Relaxed structures from a DFT study of an O vacancy near the interface of Al2O3 on Al0.25Ga0.75N(0001)

They can include metastable forms and reference structures, such as a clean host or a free molecule. Learned potentials proposed many of the starting structures, and made any amorphous part.

A periodic cell (Al71Ga56H4N75O78, charge +2), relaxed in r2SCAN:
284
Lattice="11.4785 0 0 -0.4415 11.47 0 -0.3357 -0.4538 23.5157" pbc="T T T"
N 5.613 3.208 0.045
N 2.573 4.02 0.106
N 10.982 4.78 0.136
N 7.887 5.499 0.081
N 6.927 8.617 0.146
N 0.375 1.698 0.194
N 8.745 2.404 0.195
N 4.735 6.329 0.183
N 1.748 7.106 0.244
N 3.938 9.357 0.179
N 6.551 0.185 0.311
N 10.049 7.831 0.342
N 9.113 10.917 0.371
Ga 2.186 2.214 0.714
Ga 7.391 3.738 0.734
Ga 2.542 10.634 0.694
Al 5.218 1.489 0.755
Ga 10.496 3.008 0.791
Ga 4.353 4.505 0.776
Ga 1.245 5.272 0.812
Ga 9.606 5.991 0.845
Ga 6.57 6.782 0.772
Al 3.497 7.6 0.821
Ga 0.36 8.386 0.816
Al 5.667 9.852 0.837
Ga 10.958 11.359 0.812
Al 8.295 0.727 0.916
Ga 8.672 9.081 0.914
N 5.175 1.409 2.663
N 2.166 2.182 2.674
N 10.526 2.976 2.726
N 7.406 3.738 2.705
N 4.328 4.509 2.718
N 6.533 6.811 2.72
N 3.404 7.579 2.702
N 5.657 9.902 2.719
N 2.55 10.688 2.658
N 10.955 11.383 2.744
N 8.241 0.692 2.779
N 1.254 5.316 2.751
N 9.626 6.016 2.781
N 0.405 8.327 2.757
N 8.725 9.093 2.819
Al 6.504 0.187 3.344
Al 3.444 0.94 3.324
Ga 5.644 3.212 3.334
Ga 2.562 3.989 3.343
Ga 4.759 6.306 3.347
Ga 3.866 9.381 3.329
Ga 0.378 1.705 3.36
Ga 8.742 2.482 3.376
Ga 10.966 4.754 3.396
Ga 7.838 5.519 3.371
Al 1.691 7.064 3.361
Ga 10.082 7.818 3.38
Ga 6.948 8.591 3.406
Ga 0.817 10.128 3.384
Ga 9.168 10.895 3.397
N 6.516 0.182 5.236
N 3.406 0.899 5.236
N 0.32 1.727 5.309
N 8.784 2.483 5.322
N 5.643 3.221 5.28
N 2.548 3.981 5.289
N 10.934 4.711 5.345
N 7.809 5.554 5.316
N 4.794 6.324 5.3
N 1.668 7.044 5.257
N 10.04 7.846 5.326
N 6.984 8.569 5.35
N 3.836 9.395 5.277
N 0.832 10.132 5.325
N 9.175 10.844 5.342
Ga 8.282 0.683 5.922
Ga 5.175 1.434 5.901
Ga 2.104 2.196 5.943
Al 10.508 2.962 5.949
Ga 7.414 3.74 5.922
Ga 4.321 4.516 5.892
Ga 1.229 5.263 5.946
Ga 9.608 6.033 5.917
Al 6.525 6.815 5.911
Ga 3.428 7.59 5.911
Ga 0.352 8.332 5.929
Al 8.733 9.09 5.924
Ga 5.627 9.873 5.912
Al 2.554 10.637 5.918
Ga -0.085 -0.079 5.952
N 4.267 4.5 7.833
N 6.522 6.812 7.797
N 8.745 9.098 7.819
N 2.57 10.607 7.816
N -0.056 -0.051 7.908
N 8.28 0.708 7.878
N 5.16 1.449 7.85
N 2.062 2.229 7.92
N 10.496 2.904 7.856
N 7.431 3.702 7.871
N 1.252 5.227 7.92
N 9.612 6.014 7.857
N 3.429 7.625 7.867
N 0.349 8.316 7.877
N 5.578 9.876 7.858
Ga 5.622 3.238 8.443
Ga 4.751 6.3 8.422
Ga 6.953 8.621 8.436
Ga 6.499 0.19 8.497
Ga 3.4 0.919 8.502
Al 0.331 1.689 8.528
Al 8.742 2.45 8.454
Al 2.57 3.973 8.477
Ga 10.905 4.721 8.489
Ga 7.831 5.527 8.456
Ga 1.676 7.051 8.503
Ga 10.055 7.798 8.487
Al 3.853 9.379 8.474
Ga 0.811 10.095 8.521
Ga 9.191 10.887 8.478
N 8.762 2.468 10.341
N 5.591 3.27 10.388
N 2.64 3.979 10.395
N 7.793 5.539 10.405
N 4.752 6.272 10.351
N 10.054 7.764 10.436
N 6.922 8.696 10.377
N 3.848 9.41 10.377
N 9.208 10.885 10.422
N 6.456 0.197 10.461
N 3.375 0.881 10.477
N 0.301 1.682 10.482
N 10.864 4.695 10.463
N 1.681 7.018 10.486
N 0.852 10.044 10.487
Ga 7.395 3.718 10.912
Ga 1.216 5.19 10.893
Ga 8.276 0.68 11.047
Ga 5.13 1.505 11.026
Ga 2.091 2.214 11.03
Al 10.445 2.927 11.017
Al 4.367 4.555 11
Ga 6.489 6.867 10.953
Ga 3.479 7.595 10.973
Ga 8.736 9.111 10.963
Al 5.584 9.908 11.004
Ga -0.068 -0.187 11.143
Ga 9.528 6.011 11.123
Ga 0.331 8.257 11.121
Al 2.548 10.598 11.112
H 8.313 0.676 12.579
O 1.097 4.946 12.737
O 6.546 7.346 12.735
O 7.329 3.383 12.757
O 4.684 4.726 12.79
O 3.827 7.479 12.794
O 9.025 8.969 12.794
O 5.306 9.914 12.756
O 4.77 1.977 12.873
O 10.402 2.957 12.851
O -0.26 10.693 12.946
O 2.572 10.802 12.922
O 1.912 2.371 12.972
O 8.957 6.106 12.955
O 0.207 7.867 13.031
Al 8.112 7.66 13.522
Al 0.549 3.437 13.598
Al 5.693 3.369 13.642
Al 8.757 2.843 13.725
Al 5.271 8.296 13.7
Al 3.948 6.029 13.8
Al 0.815 6.36 13.767
Al 10.545 9.202 13.866
Al 4.145 10.75 13.865
Al 3.348 2.109 13.988
Al 1.111 11.144 14.152
O 8.65 1.27 14.576
O -0.394 5.514 14.7
Al 9.305 5.68 14.678
O 2.373 6.145 14.674
O 6.93 8.549 14.793
O 5.53 0.387 14.893
O 0.374 0.831 14.921
O 4.151 3.436 14.917
O 5.06 6.755 14.927
O 9.5 7.587 14.916
O 4.203 9.311 14.901
O 3.086 0.675 15.044
O 9.047 3.953 15.039
O 6.703 2.918 15.105
O 0.701 9.648 15.111
O 9.459 10.168 15.089
Al 10.12 0.429 15.18
O 0.782 3.369 15.345
Al 7.04 1.102 15.45
O 7.538 5.855 15.568
Al 7.976 9.568 15.839
Al 6.448 7.202 15.99
Al 7.545 4.119 16.204
Al -0.143 4.732 16.338
Al 4.501 0.765 16.414
Al 0.491 1.904 16.431
Al 2.351 6.298 16.446
O 7.313 11.058 16.433
Al 4.372 3.807 16.641
Al 4 9.027 16.589
O 10.255 1.259 16.706
Al 9.574 7.435 16.7
Al 0.938 9.055 16.724
O 2.485 8.07 16.766
O 9.742 5.695 16.908
O 0.793 6.009 17.047
O 6.184 1.366 17.091
O 8.038 8.254 17.053
O 5.966 4.408 17.239
O 5.307 7.953 17.232
O 3.835 2.231 17.323
O 3.322 5.105 17.328
O 10.784 8.61 17.301
O 3.934 10.674 17.382
O -0.18 3.353 17.543
O 1.361 1.089 17.732
O 8.538 3.626 17.695
Al 7.266 0.367 17.962
Al 9.68 2.302 17.983
O 1.445 9.782 18.308
Al 9.123 5.192 18.591
O 8.639 1.011 18.785
Al 1.585 -0.071 18.931
Al 5.981 4.585 19.036
Al 5.118 7.608 18.968
Al 10.128 8.71 18.962
Al 3.522 2.318 19.072
O 9.682 7.001 19.07
O 6.023 10.7 19.053
O 2.199 3.545 19.237
Al 2.979 5.248 19.235
Al 4.208 10.551 19.229
Al 0.365 3.337 19.313
O 4.72 5.932 19.315
O 3.758 8.761 19.266
O 9.004 10.048 19.274
O 10.751 1.949 19.462
O 10.711 4.771 19.506
O 1.759 6.594 19.456
Al 1.93 8.417 19.474
O 3.248 0.48 19.632
O 4.989 3.208 19.597
O 7.59 5.099 19.602
Al 7.289 9.634 19.661
Al 10.073 0.353 19.777
Al -0.114 6.464 19.755
O 6.588 8.06 19.758
O 0.096 8.345 19.946
O -0.038 11.05 20.281
O 0.604 3.5 21.219
O 3.098 5.056 21.156
O 2.016 9.09 21.182
O 4.198 10.608 21.168
O 6.745 1.945 21.275
O 9.356 0.521 21.4
O 3.537 2.287 21.351
O 7.266 9.714 21.436
Al 5.367 2.947 21.526
O 8.971 3.73 21.481
O 5.848 4.733 21.476
O 10.85 6.223 21.502
O 4.812 7.617 21.515
Al 0.247 9.564 21.469
Al 3.572 0.513 21.605
Al 7.64 5.05 21.551
O 8.007 6.839 21.607
O 9.932 9.106 21.632
Al 6.644 8.033 21.719
Al 8.362 2.019 21.831
Al 2.284 3.598 21.759
Al 10.634 4.404 21.753
Al 4.503 5.86 21.842
Al 3.674 9.005 21.842
Al 9.624 7.381 22.042
Al 8.738 10.371 22.093
H -0.003 1.238 22.689
H 1.349 6.628 22.741
H 6.278 -0.271 22.803
N 3.186 0.461 23.452
N 0.437 9.693 23.463

A periodic cell (Al71Ga56H4N75O78), relaxed in r2SCAN:
284
Lattice="11.4785 0 0 -0.4415 11.47 0 -0.3357 -0.4538 23.5157" pbc="T T T"
N 0.772 10.156 0.029
N 5.589 3.208 0.068
N 2.55 4.013 0.12
N 10.959 4.785 0.148
N 7.86 5.505 0.088
N 6.897 8.626 0.148
N 3.527 0.948 0.173
N 0.355 1.702 0.231
N 8.719 2.411 0.213
N 4.702 6.323 0.218
N 1.718 7.108 0.271
N 3.903 9.348 0.265
N 6.528 0.192 0.356
N 10.026 7.832 0.353
N 9.085 10.929 0.358
Ga 7.377 3.739 0.737
Al 5.201 1.5 0.825
Ga 2.08 2.198 0.757
Ga 10.536 2.952 0.763
Ga 4.316 4.488 0.794
Ga 1.223 5.265 0.812
Ga 9.59 5.99 0.841
Ga 6.548 6.788 0.776
Ga 0.334 8.41 0.828
Ga 2.512 10.656 0.791
Ga 10.949 11.445 0.8
Al 8.283 0.731 0.921
Al 3.462 7.591 0.863
Ga 8.658 9.105 0.903
Al 5.644 9.859 0.861
N 5.179 1.419 2.733
N 10.493 2.992 2.748
N 7.385 3.746 2.72
N 4.31 4.51 2.744
N 6.514 6.817 2.731
N 3.383 7.575 2.742
N 5.643 9.906 2.749
N 2.534 10.686 2.743
N 8.229 0.695 2.795
N 2.155 2.199 2.753
N 1.235 5.32 2.764
N 9.605 6.024 2.788
N 0.384 8.326 2.78
N 8.704 9.098 2.821
N 10.928 11.372 2.779
Ga 0.351 1.71 3.343
Al 6.499 0.193 3.367
Al 3.431 0.955 3.354
Ga 8.73 2.491 3.375
Ga 5.633 3.221 3.357
Ga 2.539 3.993 3.364
Ga 10.943 4.753 3.393
Ga 7.824 5.523 3.371
Ga 4.744 6.304 3.357
Al 1.664 7.062 3.374
Ga 10.06 7.823 3.376
Ga 6.937 8.593 3.411
Ga 3.852 9.381 3.355
Ga 0.784 10.131 3.404
Ga 9.156 10.898 3.401
N 6.509 0.182 5.262
N 3.396 0.903 5.271
N 0.299 1.73 5.322
N 8.767 2.486 5.336
N 5.634 3.229 5.306
N 2.534 3.994 5.317
N 7.797 5.557 5.324
N 4.785 6.327 5.315
N 1.652 7.047 5.274
N 10.022 7.849 5.332
N 3.829 9.395 5.305
N 10.918 4.719 5.357
N 6.975 8.568 5.362
N 0.815 10.132 5.353
N 9.155 10.842 5.358
Ga 8.276 0.687 5.93
Ga 5.163 1.438 5.908
Ga 2.082 2.199 5.939
Al 10.494 2.965 5.948
Ga 7.407 3.746 5.931
Ga 4.308 4.522 5.9
Ga 9.594 6.038 5.92
Al 6.517 6.815 5.918
Ga 3.416 7.59 5.914
Ga 0.332 8.335 5.934
Al 8.721 9.092 5.932
Ga 5.621 9.872 5.921
Al 2.539 10.639 5.924
Ga 11.376 -0.072 5.953
Ga 1.21 5.268 5.954
N 4.261 4.504 7.839
N 6.519 6.811 7.808
N 8.737 9.097 7.83
N 2.558 10.608 7.823
N -0.072 -0.05 7.915
N 8.275 0.71 7.889
N 5.149 1.452 7.858
N 2.046 2.231 7.924
N 10.484 2.909 7.863
N 7.427 3.708 7.885
N 1.239 5.233 7.932
N 9.6 6.019 7.864
N 3.423 7.626 7.87
N 0.332 8.316 7.883
N 5.574 9.877 7.867
Ga 5.616 3.242 8.439
Ga 4.746 6.303 8.422
Ga 6.949 8.62 8.445
Ga 6.492 0.197 8.491
Ga 3.384 0.923 8.498
Al 0.317 1.689 8.527
Al 8.735 2.452 8.461
Al 2.563 3.974 8.466
Ga 10.889 4.725 8.494
Ga 7.828 5.53 8.476
Ga 1.667 7.061 8.498
Ga 10.043 7.795 8.504
Al 3.845 9.382 8.465
Ga 0.795 10.097 8.517
Ga 9.182 10.884 8.49
N 8.756 2.465 10.349
N 4.753 6.275 10.348
N 6.449 0.208 10.448
N 5.588 3.27 10.379
N 2.644 3.981 10.373
N 7.795 5.538 10.431
N 6.918 8.695 10.383
N 3.844 9.417 10.361
N 9.198 10.875 10.437
N 3.356 0.884 10.472
N 0.285 1.675 10.479
N 10.856 4.699 10.465
N 1.684 7.036 10.474
N 10.044 7.757 10.452
N 0.84 10.04 10.479
Ga 1.221 5.203 10.847
Ga 7.387 3.713 10.917
Ga 5.114 1.508 11.008
Ga 2.07 2.227 11.022
Al 10.443 2.929 11.018
Al 4.367 4.554 10.985
Ga 6.488 6.867 10.968
Ga 3.483 7.606 10.96
Ga 8.729 9.103 10.996
Al 5.581 9.919 10.978
Ga 8.266 0.677 11.053
Ga 0.323 8.258 11.127
Al 2.535 10.593 11.092
Ga -0.075 -0.199 11.157
Ga 9.526 6.01 11.182
H 8.287 0.65 12.582
O 1.145 4.987 12.67
O 6.565 7.336 12.747
O 5.325 9.954 12.719
O 4.73 1.983 12.845
O 10.393 2.982 12.845
O 7.31 3.346 12.755
O 4.73 4.73 12.766
O 3.886 7.51 12.767
O 9.028 8.937 12.818
O 1.867 2.442 12.927
O -0.261 10.627 12.941
O 2.554 10.751 12.894
O 8.975 6.099 13.022
O 0.197 7.833 13.02
Al 5.683 3.339 13.641
Al 0.512 3.562 13.594
Al 8.129 7.632 13.57
Al 8.758 2.865 13.718
Al 0.841 6.353 13.741
Al 5.317 8.347 13.683
Al 4.031 6.056 13.754
Al 4.143 10.801 13.818
Al 3.285 2.163 13.937
Al 10.537 9.143 13.922
Al 1.102 11.051 14.141
O 8.676 1.282 14.559
O -0.369 5.358 14.562
O 2.438 6.114 14.573
O 5.588 0.401 14.83
Al 9.336 5.715 14.818
O 6.944 8.572 14.774
O 4.248 9.349 14.83
O 3.138 0.688 14.936
O 0.417 0.815 14.864
O 4.142 3.449 14.878
O 8.977 3.97 15.021
O 5.064 6.784 14.955
O 9.504 7.608 15.018
O 6.669 2.889 15.123
O 0.695 9.514 15.099
O 9.48 10.197 15.078
Al 10.164 0.45 15.151
O 0.914 3.403 15.311
Al 7.088 1.071 15.444
O 7.507 5.868 15.637
Al 8.04 9.532 15.84
Al 6.469 7.266 16.035
Al 7.501 4.121 16.187
Al 4.546 0.844 16.297
Al -0.051 4.831 16.297
Al 2.474 6.35 16.318
Al 0.571 1.942 16.361
O 7.35 11.03 16.419
Al 4.002 9.083 16.5
O 10.321 1.362 16.633
Al 4.332 3.828 16.607
O 0.757 6.473 16.618
Al 0.852 8.584 16.614
O 2.613 8.059 16.686
O 9.818 5.654 16.773
Al 9.503 7.419 17.049
O 6.182 1.278 17.08
O 7.896 8.218 17.054
O 3.6 10.739 17.13
O 5.916 4.395 17.246
O 5.274 8.044 17.229
O 3.867 2.256 17.276
O 3.198 5.07 17.266
O 10.681 8.726 17.301
O 1.507 0.996 17.487
O -0.022 3.445 17.502
O 8.541 3.632 17.649
Al 9.698 2.32 17.94
Al 2.468 -0.273 17.996
Al 7.29 0.307 17.962
O 1.332 9.592 18.231
Al 9.091 5.134 18.571
O 8.634 1.066 18.719
O 9.588 6.89 18.851
Al 5.03 7.633 18.942
Al 10.642 9.445 18.938
Al 5.932 4.587 19.05
O 6.027 10.622 19.044
Al 3.573 2.261 19.061
O 8.938 10.073 19.1
O 2.225 3.482 19.225
Al 2.929 5.206 19.24
O 4.641 5.935 19.244
O 3.54 0.419 19.325
Al 0.378 3.347 19.318
O 1.679 6.516 19.32
O 3.725 8.846 19.3
O 10.772 1.961 19.375
O 10.677 4.746 19.454
Al 1.866 8.336 19.521
O 4.974 3.199 19.625
O 7.552 5.047 19.6
Al 7.359 9.48 19.562
Al 4.322 10.568 19.585
Al 10.044 0.382 19.748
Al -0.304 6.498 19.706
O 6.506 7.988 19.757
O 0.043 8.256 19.907
O -0.379 10.796 20.057
O 0.588 3.557 21.19
O 3.074 5.023 21.155
O 1.954 8.865 21.249
O 9.276 0.532 21.349
O 6.722 1.935 21.291
O 3.467 2.18 21.343
O 7.307 9.651 21.357
O 4.05 10.609 21.364
H 1.775 -0.117 21.463
Al 5.318 2.894 21.542
O 8.944 3.726 21.488
O 5.806 4.726 21.48
Al 7.612 5.045 21.547
O 10.74 6.206 21.459
O 4.754 7.6 21.548
Al 0.288 9.733 21.546
O 7.983 6.839 21.604
Al 6.611 8.022 21.712
O 9.966 9.132 21.7
Al 3.234 0.44 21.834
Al 2.252 3.545 21.768
Al 10.604 4.397 21.772
Al 8.341 2.014 21.85
Al 4.46 5.837 21.882
Al 3.582 8.943 21.942
Al 9.602 7.421 22.045
Al 8.738 10.385 22.066
H 6.22 -0.237 22.847
H 1.333 6.654 22.766

A periodic cell (Al71Ga56H4N75O78, charge +2), relaxed in HSE06:
284
Lattice="11.4785 0 0 -0.4415 11.47 0 -0.3357 -0.4538 23.5157" pbc="T T T"
N 5.599 3.21 0.049
N 2.56 4.021 0.102
N 10.97 4.78 0.139
N 7.872 5.499 0.084
N 6.914 8.617 0.148
N 0.364 1.698 0.199
N 8.733 2.405 0.2
N 4.721 6.33 0.183
N 1.734 7.108 0.249
N 3.924 9.359 0.176
N 6.537 0.185 0.314
N 10.036 7.832 0.34
N 9.102 10.918 0.368
Ga 2.176 2.215 0.713
Ga 7.377 3.738 0.734
Ga 2.53 10.636 0.69
Al 5.204 1.489 0.756
Ga 10.485 3.009 0.794
Ga 4.337 4.506 0.774
Ga 1.234 5.274 0.812
Ga 9.593 5.992 0.842
Ga 6.555 6.784 0.771
Al 3.484 7.601 0.822
Ga 0.347 8.387 0.815
Al 5.652 9.852 0.836
Ga 10.946 11.36 0.812
Al 8.282 0.726 0.917
Ga 8.658 9.083 0.911
N 5.161 1.411 2.664
N 2.154 2.184 2.674
N 10.513 2.978 2.728
N 7.393 3.739 2.705
N 4.315 4.51 2.717
N 6.519 6.813 2.719
N 3.392 7.582 2.702
N 5.643 9.902 2.718
N 2.537 10.69 2.654
N 10.942 11.383 2.743
N 8.23 0.692 2.779
N 1.241 5.316 2.751
N 9.613 6.018 2.779
N 0.391 8.33 2.757
N 8.712 9.094 2.817
Al 6.49 0.187 3.34
Al 3.431 0.94 3.323
Ga 5.63 3.213 3.332
Ga 2.55 3.991 3.343
Ga 4.746 6.308 3.345
Ga 3.851 9.385 3.326
Ga 0.365 1.705 3.359
Ga 8.729 2.484 3.373
Ga 10.952 4.756 3.395
Ga 7.825 5.521 3.368
Al 1.677 7.065 3.359
Ga 10.068 7.819 3.379
Ga 6.936 8.591 3.403
Ga 0.805 10.13 3.383
Ga 9.156 10.894 3.395
N 6.504 0.184 5.233
N 3.392 0.902 5.235
N 0.307 1.728 5.308
N 8.77 2.485 5.32
N 5.629 3.222 5.277
N 2.536 3.983 5.288
N 10.92 4.714 5.343
N 7.796 5.555 5.313
N 4.78 6.326 5.298
N 1.655 7.045 5.255
N 10.028 7.847 5.324
N 6.97 8.571 5.347
N 3.823 9.397 5.274
N 0.819 10.135 5.323
N 9.162 10.845 5.341
Ga 8.27 0.685 5.918
Ga 5.162 1.435 5.896
Ga 2.09 2.199 5.941
Al 10.495 2.963 5.944
Ga 7.4 3.742 5.918
Ga 4.308 4.518 5.89
Ga 1.216 5.264 5.943
Ga 9.594 6.035 5.915
Al 6.512 6.816 5.908
Ga 3.415 7.593 5.908
Ga 0.34 8.335 5.926
Al 8.72 9.091 5.921
Ga 5.613 9.875 5.907
Al 2.541 10.638 5.914
Ga 11.381 -0.076 5.951
N 5.146 1.45 7.846
N 4.253 4.502 7.831
N 6.508 6.814 7.795
N 8.731 9.101 7.816
N 2.557 10.61 7.813
N -0.068 -0.049 7.906
N 8.265 0.71 7.873
N 2.049 2.231 7.917
N 10.483 2.907 7.852
N 7.416 3.706 7.866
N 1.238 5.23 7.917
N 9.599 6.016 7.854
N 3.416 7.626 7.864
N 0.337 8.318 7.873
N 5.565 9.88 7.853
Al 8.728 2.454 8.445
Ga 5.607 3.24 8.438
Ga 4.737 6.301 8.418
Ga 6.938 8.624 8.43
Ga 6.484 0.192 8.493
Ga 3.386 0.921 8.498
Al 0.317 1.692 8.524
Al 2.556 3.976 8.474
Ga 10.892 4.723 8.484
Ga 7.818 5.529 8.451
Ga 1.663 7.053 8.499
Ga 10.042 7.801 8.48
Al 3.841 9.381 8.466
Ga 0.799 10.097 8.517
Ga 9.179 10.891 8.473
N 8.748 2.476 10.329
N 4.74 6.274 10.347
N 5.577 3.271 10.383
N 2.626 3.981 10.393
N 7.777 5.542 10.4
N 10.041 7.768 10.429
N 6.909 8.7 10.37
N 3.834 9.411 10.37
N 9.196 10.888 10.419
N 6.444 0.201 10.457
N 3.361 0.885 10.471
N 0.288 1.684 10.48
N 10.85 4.7 10.456
N 1.669 7.018 10.481
N 0.839 10.044 10.483
Ga 7.38 3.722 10.906
Ga 1.201 5.191 10.89
Ga 6.476 6.872 10.948
Ga 8.265 0.689 11.032
Ga 5.116 1.507 11.019
Ga 2.078 2.217 11.027
Al 10.431 2.932 11.008
Al 4.354 4.556 10.995
Ga 3.467 7.596 10.966
Ga 8.723 9.114 10.957
Al 5.569 9.912 10.998
Ga -0.079 -0.186 11.136
Ga 9.513 6.015 11.114
Ga 0.319 8.257 11.116
Al 2.535 10.601 11.105
H 8.312 0.714 12.569
O 1.072 4.945 12.734
O 6.538 7.359 12.727
O 5.283 9.92 12.749
O 10.386 2.957 12.842
O 7.312 3.382 12.75
O 4.669 4.724 12.79
O 3.822 7.482 12.784
O 9.019 8.969 12.787
O 4.758 1.976 12.866
O 8.943 6.115 12.947
O -0.267 10.693 12.941
O 2.557 10.805 12.915
O 1.904 2.376 12.971
O 0.197 7.865 13.026
Al 8.102 7.666 13.517
Al 0.531 3.433 13.592
Al 5.679 3.362 13.639
Al 8.738 2.842 13.72
Al 5.26 8.305 13.692
Al 3.945 6.038 13.792
Al 0.801 6.358 13.766
Al 10.537 9.204 13.857
Al 4.125 10.755 13.864
Al 3.341 2.1 13.982
Al 1.098 11.135 14.15
O 8.645 1.27 14.572
O -0.411 5.522 14.699
Al 9.289 5.684 14.666
O 2.367 6.145 14.663
O 6.924 8.554 14.786
O 5.524 0.388 14.886
O 0.37 0.822 14.927
O 4.148 3.419 14.918
O 5.054 6.767 14.917
O 9.482 7.587 14.911
O 4.195 9.315 14.898
O 3.088 0.661 15.033
O 9.029 3.961 15.026
O 6.701 2.916 15.098
O 0.687 9.64 15.108
O 9.455 10.169 15.08
Al 10.113 0.429 15.178
O 0.746 3.364 15.339
Al 7.035 1.099 15.442
O 7.528 5.86 15.574
Al 7.976 9.565 15.828
Al 6.441 7.211 15.98
Al 7.538 4.121 16.2
Al -0.16 4.731 16.333
Al 4.503 0.759 16.408
Al 0.476 1.903 16.433
Al 2.344 6.29 16.436
O 7.312 11.054 16.419
Al 4.368 3.796 16.641
Al 3.989 9.023 16.582
O 10.247 1.263 16.7
Al 9.557 7.43 16.692
Al 0.923 9.043 16.719
O 2.473 8.065 16.757
O 9.731 5.694 16.913
O 0.788 6.001 17.03
O 8.027 8.256 17.044
O 6.183 1.354 17.081
O 5.958 4.397 17.241
O 5.296 7.951 17.228
O 3.834 2.221 17.325
O 3.315 5.097 17.322
O 10.77 8.599 17.3
O 3.926 10.669 17.38
O -0.19 3.354 17.545
O 1.347 1.097 17.74
O 8.532 3.625 17.691
Al 7.264 0.353 17.948
Al 9.673 2.3 17.979
O 1.428 9.777 18.301
Al 9.113 5.186 18.592
O 8.634 1.001 18.771
Al 1.572 -0.075 18.927
Al 5.968 4.583 19.035
Al 5.104 7.609 18.964
Al 10.113 8.704 18.959
O 6.013 10.699 19.049
Al 3.508 2.317 19.069
O 9.671 6.996 19.075
O 2.188 3.544 19.243
Al 2.967 5.246 19.231
Al 4.195 10.547 19.223
Al 0.35 3.336 19.313
O 4.707 5.933 19.308
O 3.743 8.759 19.264
O 8.989 10.04 19.279
O 10.734 1.949 19.46
O 10.699 4.77 19.508
O 1.741 6.592 19.45
Al 1.913 8.415 19.47
O 3.234 0.481 19.632
O 4.97 3.212 19.599
O 7.578 5.09 19.603
Al 7.274 9.635 19.667
Al 10.058 0.352 19.775
Al -0.131 6.462 19.758
O 6.566 8.067 19.762
O 0.081 8.342 19.946
O -0.054 11.045 20.272
O 0.592 3.504 21.218
O 3.087 5.058 21.153
O 2 9.088 21.177
O 4.181 10.607 21.162
O 6.735 1.962 21.282
O 9.337 0.521 21.396
O 3.527 2.286 21.353
O 7.254 9.712 21.439
Al 5.352 2.953 21.528
O 8.96 3.732 21.49
O 5.833 4.737 21.478
O 10.833 6.221 21.503
O 4.797 7.617 21.518
Al 0.232 9.563 21.464
Al 3.563 0.515 21.603
Al 7.626 5.048 21.554
O 7.99 6.838 21.609
O 9.92 9.105 21.634
Al 6.628 8.032 21.721
Al 8.349 2.023 21.838
Al 2.273 3.6 21.752
Al 10.622 4.405 21.756
Al 4.489 5.862 21.843
Al 3.658 9.006 21.837
Al 9.607 7.38 22.04
Al 8.726 10.371 22.09
H -0.018 1.239 22.697
H 1.339 6.63 22.748
H 6.265 -0.273 22.808
N 3.173 0.463 23.45
N 0.424 9.693 23.463
